Relaxed structures: Pmc21 AlInN2(110) [wurtzite (10-10)] on R-3m RbPrSe2(10-11)

2 cells of AlInN2(110) on 2 of RbPrSe2(10-11), with [1-1-1] along [01-1-1]; the film is strained by +3.3% and −4.5% in the plane and +0.4% along its normal. The learned potential PET-MAD placed the film on the substrate, for up to three pairs of terminations. DFT then relaxed up to 6 Å on each side of the interface, with the rest of the substrate held and the rest of the film rigid, and the same atoms of each slab alone.

The interface (28 Al, 28 In, 56 N, 10 Pr, 10 Rb and 20 Se atoms), relaxed in r2SCAN+rVV10:
152
Lattice="-2.1889 8.0227 0 -8.7556 0 0 0 0 51.2" pbc="T T F"
Rb -4.412 5.209 6.522
Se -2.228 7.539 7.441
Se -6.527 7.604 7.402
Pr -6.583 1.021 8.529
Pr -2.172 1.11 8.576
Se -8.729 2.973 9.434
Se -4.403 3.042 9.377
Rb -6.605 5.542 10.219
Rb -2.145 5.525 10.234
Se -6.556 0.038 11.271
Se -2.198 0.036 11.279
Pr -8.756 1.921 12.221
Pr -4.378 1.921 12.221
Se -6.567 3.723 13.214
Se -2.189 3.723 13.214
Rb -8.756 6.231 14.093
Rb -4.378 6.231 14.093
Se -8.756 0.717 14.973
Se -4.378 0.717 14.973
Pr -6.567 2.518 15.965
Pr -2.189 2.518 15.965
Se -8.756 4.32 16.958
Se -4.378 4.32 16.958
Rb -6.567 6.828 17.837
Rb -2.189 6.828 17.837
Se -6.567 1.314 18.717
Se -2.189 1.314 18.717
Pr -8.766 3.118 19.749
Pr -4.387 3.071 19.815
Se -6.588 4.731 20.833
Se -2.145 4.85 20.912
Rb -4.456 7.273 21.211
Rb -8.977 7.493 21.335
Se -4.523 1.597 22.259
Se -8.972 1.857 22.819
Pr -6.451 3.149 23.683
Pr -1.336 4.314 23.91
Se -7.744 6.013 23.854
Rb -4.987 7.761 24.315
Se -4.099 4.515 24.627
N -6.868 3.166 26.31
N -9.638 4.695 26.384
In -8.266 6.414 26.359
N -4.059 0.76 26.638
In -2.893 2.475 26.599
Al -5.551 4.437 26.708
N -3.632 7.182 26.674
Al -0.187 0.366 26.92
N -0.905 1.99 27.301
Al -8.517 3.465 27.297
N -6.396 5.953 27.339
In -5.883 1.54 27.373
In -2.613 5.504 27.405
Al -5.271 7.457 27.511
N -9.45 7.875 27.511
N -4.042 3.9 27.696
N -8.22 3.739 29.237
In -1.469 1.474 29.378
N -5.607 2.117 29.45
In -6.925 5.464 29.359
Al -9.73 7.463 29.414
N -4.943 7.763 29.383
Al -4.301 3.461 29.483
N -2.281 6.133 29.455
N -8.341 0.933 30.213
In -4.547 0.504 30.332
Al -7.244 2.437 30.289
In -9.984 4.515 30.315
N -5.064 4.961 30.263
Al -3.936 6.441 30.318
N -2.703 2.899 30.407
N -8.179 6.893 30.388
In -8.872 0.45 32.233
N -6.9 2.751 32.177
In -5.588 4.461 32.233
N -3.617 6.763 32.177
N -4.238 1.135 32.344
Al -2.943 2.488 32.257
N -9.71 5.146 32.344
Al -8.416 6.5 32.257
N -3.72 3.949 33.108
N -9.192 7.96 33.108
Al -5.904 1.436 33.176
In -8.658 3.52 33.211
Al -2.621 5.448 33.176
In -5.375 7.532 33.211
N -1.365 1.91 33.252
N -6.837 5.921 33.252
N -5.556 1.766 35.046
N -2.273 5.777 35.046
Al -1.599 1.503 35.126
In -4.244 3.476 35.102
Al -7.072 5.514 35.126
In -9.717 7.487 35.102
N -2.894 0.15 35.213
N -8.366 4.161 35.213
Al -4.56 0.451 36.045
N -2.376 2.963 35.977
Al -1.276 4.462 36.045
N -7.848 6.975 35.977
N -8.777 0.925 36.12
In -7.314 2.535 36.08
N -5.493 4.936 36.12
In -4.031 6.546 36.08
N -4.212 0.781 37.914
N -9.684 4.792 37.914
Al -0.255 0.517 37.995
In -2.9 2.49 37.97
Al -5.727 4.529 37.995
In -8.372 6.502 37.97
N -7.021 3.176 38.081
N -3.738 7.187 38.081
N -1.032 1.978 38.845
N -6.504 5.989 38.845
In -5.97 1.55 38.948
Al -8.688 3.477 38.913
In -2.687 5.561 38.948
Al -5.405 7.488 38.913
N -4.149 3.951 38.989
N -9.621 7.962 38.989
N -8.33 3.827 40.773
N -5.047 7.839 40.773
In -1.533 1.521 40.865
Al -4.379 3.558 40.858
In -7.005 5.532 40.865
Al -9.851 7.57 40.858
N -5.666 2.191 40.95
N -2.383 6.202 40.95
N -8.421 1 41.729
Al -7.347 2.507 41.731
N -5.137 5.012 41.729
Al -4.064 6.518 41.731
In -4.618 0.547 41.765
N -2.822 2.968 41.828
In -1.335 4.559 41.765
N -8.294 6.979 41.828
N -6.983 2.895 43.609
N -3.699 6.906 43.609
In -8.889 0.528 43.799
N -4.309 1.235 43.831
Al -3.021 2.607 43.763
In -5.606 4.539 43.799
N -9.781 5.246 43.831
Al -8.493 6.618 43.763
Al -6.066 1.45 44.28
Al -2.783 5.461 44.28
N -1.434 2 44.535
N -6.906 6.012 44.535
N -7.041 0.031 44.63
In -8.806 3.536 44.562
N -3.758 4.043 44.63
In -5.522 7.547 44.562

The strained slab of Pmc21 AlInN2(110) [wurtzite (10-10)] alone (28 Al, 28 In and 56 N atoms), relaxed in r2SCAN+rVV10:
112
Lattice="-2.1889 8.0227 0 -8.7556 0 0 0 0 32" pbc="T T F"
N -4.126 0.749 7.001
In -2.872 2.374 6.995
N -6.942 3.15 6.96
N -9.598 4.761 7.001
In -8.344 6.386 6.995
N -3.659 7.162 6.96
Al -0.244 0.363 7.285
Al -5.716 4.374 7.285
In -5.922 1.524 7.771
N -0.944 1.972 7.753
Al -8.558 3.45 7.795
In -2.638 5.535 7.771
N -6.416 5.983 7.753
Al -5.275 7.461 7.795
N -4.049 3.903 7.947
N -9.521 7.915 7.947
N -8.253 3.747 9.732
N -4.969 7.759 9.732
In -1.492 1.461 9.806
Al -4.309 3.464 9.829
In -6.965 5.472 9.806
Al -9.782 7.475 9.829
N -5.609 2.131 9.854
N -2.326 6.142 9.854
N -8.36 0.945 10.63
N -5.076 4.956 10.63
In -4.553 0.517 10.715
Al -7.252 2.442 10.701
In -1.27 4.529 10.715
Al -3.968 6.453 10.701
N -2.737 2.908 10.788
N -8.209 6.919 10.788
In -0.141 0.46 12.629
N -6.925 2.761 12.573
In -5.613 4.471 12.629
N -3.641 6.772 12.573
N -4.262 1.145 12.74
Al -2.968 2.498 12.653
N -9.734 5.156 12.74
Al -8.44 6.509 12.653
N -3.745 3.958 13.504
N -9.217 7.97 13.504
Al -5.928 1.446 13.572
N -1.39 1.92 13.648
In -8.683 3.53 13.607
Al -2.645 5.457 13.572
N -6.862 5.931 13.648
In -5.399 7.541 13.607
N -5.581 1.776 15.442
N -2.297 5.787 15.442
Al -1.624 1.513 15.522
In -4.269 3.486 15.498
Al -7.096 5.524 15.522
In -9.741 7.497 15.498
N -2.918 0.16 15.609
N -8.39 4.171 15.609
Al -4.584 0.461 16.441
N -2.4 2.973 16.373
Al -1.301 4.472 16.441
N -7.873 6.985 16.373
N -8.801 0.934 16.516
In -7.339 2.545 16.476
N -5.518 4.946 16.516
In -4.055 6.556 16.476
N -4.236 0.79 18.31
N -9.709 4.802 18.31
Al -0.28 0.527 18.391
In -2.925 2.5 18.366
Al -5.752 4.539 18.391
In -8.397 6.512 18.366
N -7.046 3.186 18.477
N -3.763 7.197 18.477
N -1.056 1.988 19.241
N -6.528 5.999 19.241
In -5.995 1.559 19.344
Al -8.712 3.487 19.309
In -2.711 5.571 19.344
Al -5.429 7.498 19.309
N -4.174 3.96 19.385
N -9.646 7.972 19.385
N -8.354 3.837 21.169
N -5.071 7.848 21.169
In -1.557 1.531 21.262
N -5.691 2.201 21.346
Al -4.404 3.568 21.254
In -7.03 5.542 21.262
N -2.408 6.212 21.346
Al -9.876 7.58 21.254
N -8.445 1.01 22.125
Al -7.372 2.517 22.127
N -5.162 5.021 22.125
Al -4.088 6.528 22.127
In -4.643 0.557 22.161
N -2.846 2.978 22.224
In -1.359 4.568 22.161
N -8.319 6.989 22.224
N -7.007 2.905 24.005
N -3.724 6.916 24.005
In -0.158 0.538 24.195
N -4.333 1.245 24.227
Al -3.045 2.617 24.159
In -5.63 4.549 24.195
N -9.806 5.256 24.227
Al -8.517 6.628 24.159
Al -6.091 1.46 24.676
Al -2.807 5.471 24.676
N -1.458 2.01 24.931
N -6.931 6.021 24.931
N -7.066 0.041 25.026
In -8.83 3.546 24.958
N -3.782 4.052 25.026
In -5.547 7.557 24.958
